Relaxed structures from a DFT study of a free-standing (011) film of 8 cation layers cut from polar orthorhombic (Pca21) ZrO2; polar axis c, with 1 HCl taken up on each face per 38 Å² cell

They can include metastable forms, forms that only their symmetry keeps from distorting, and reference structures, such as a clean host or a free molecule. Many lattices were held, and may come from another functional. Learned potentials proposed many of the starting structures, and made any amorphous part.

A film (2 Cl, 2 H, 32 O and 16 Zr atoms), relaxed in r2SCAN+rVV10:
52
Lattice="5.2732 0 0 0 7.1749 0 0 0 31.2" pbc="T T F"
Cl 4.792 6.462 7.011
H 3.458 4.884 8.476
O 1.444 1.736 9.111
O 4.178 1.705 9.113
Zr 0.204 0.082 9.209
O 3.623 4.488 9.344
O 1.005 5.257 9.467
Zr 0.216 3.342 9.599
Zr 2.89 1.641 10.735
O 4.082 6.901 10.724
O 1.444 0.063 11.015
Zr 2.492 5.39 11.016
O 1.72 3.367 11.186
O 4.463 2.97 11.267
O 3.816 5.153 12.645
Zr 5.114 7.062 12.73
O 3.366 1.106 12.794
O 1.211 5.393 12.771
Zr 0.17 3.575 12.986
O 0.765 1.583 13.278
O 4.159 3.347 14.513
Zr 2.535 1.712 14.618
O 1.555 3.588 14.602
Zr 2.827 5.245 14.566
O 4.559 6.554 14.642
O 1.898 6.945 15.052
O 3.799 1.552 16.269
O 1.181 1.784 16.391
Zr 5.147 3.409 16.49
O 3.418 4.743 16.478
Zr 0.125 7.151 16.47
O 0.777 5.176 16.803
O 4.08 6.941 18.062
O 1.43 0.009 18.228
Zr 2.768 1.636 18.172
Zr 2.453 5.35 18.202
O 4.528 2.862 18.336
O 1.82 3.368 18.58
O 3.838 5.084 19.733
Zr 5.061 7.005 20.031
O 3.345 1.109 20.106
O 1.224 5.37 20.054
Zr 0.128 3.507 20.21
O 0.762 1.548 20.526
Zr 2.811 5.145 21.542
O 3.938 3.331 21.604
O 4.403 6.405 21.816
Zr 2.472 1.797 21.875
O 1.456 3.57 21.878
O 1.788 6.861 22.296
H 0.848 6.741 22.548
Cl 3.075 1.768 24.189

A film (2 Cl, 2 H, 32 O and 16 Zr atoms), relaxed in r2SCAN+rVV10:
52
Lattice="5.2732 0 0 0 7.1749 0 0 0 31.2" pbc="T T F"
Cl 0.463 0.01 6.985
H 4.411 1.637 8.138
O 4.556 2.049 9.004
O 2.203 5.043 9.11
O 1.91 1.541 9.301
O 4.984 5.081 9.265
Zr 1.054 6.746 9.323
Zr 0.998 3.377 9.531
Zr 3.602 5.117 10.709
Zr 3.452 1.547 10.765
O 2.49 6.863 10.903
O 5.039 7.093 10.923
O 2.432 3.377 11.035
O 5.007 3.273 11.108
O 4.055 1.525 12.812
O 4.094 5.192 12.777
O 1.379 1.562 12.892
O 1.358 5.168 12.909
Zr 0.328 6.965 13.034
Zr 0.361 3.363 13.1
Zr 2.876 5.173 14.439
Zr 2.863 1.557 14.471
O 1.857 3.367 14.633
O 1.815 6.949 14.637
O 4.41 3.363 14.718
O 4.397 6.948 14.705
O 3.502 1.572 16.494
O 3.487 5.157 16.481
O 0.811 1.571 16.562
O 0.767 5.153 16.566
Zr 5.035 6.964 16.728
Zr 5.022 3.347 16.761
Zr 2.262 5.157 18.099
Zr 2.299 1.555 18.164
O 1.266 3.352 18.291
O 1.247 6.959 18.306
O 3.804 3.327 18.422
O 3.843 6.996 18.386
O 2.889 5.247 20.091
O 0.191 5.143 20.164
O 2.858 1.427 20.275
O 0.133 1.657 20.297
Zr 4.444 6.974 20.435
Zr 4.294 3.403 20.49
Zr 1.625 5.144 21.667
Zr 1.569 1.775 21.876
O 2.912 3.44 21.933
O 0.712 6.979 21.897
O 0.42 3.478 22.089
O 3.339 6.473 22.196
H 3.482 6.884 23.062
Cl 2.154 1.337 24.215
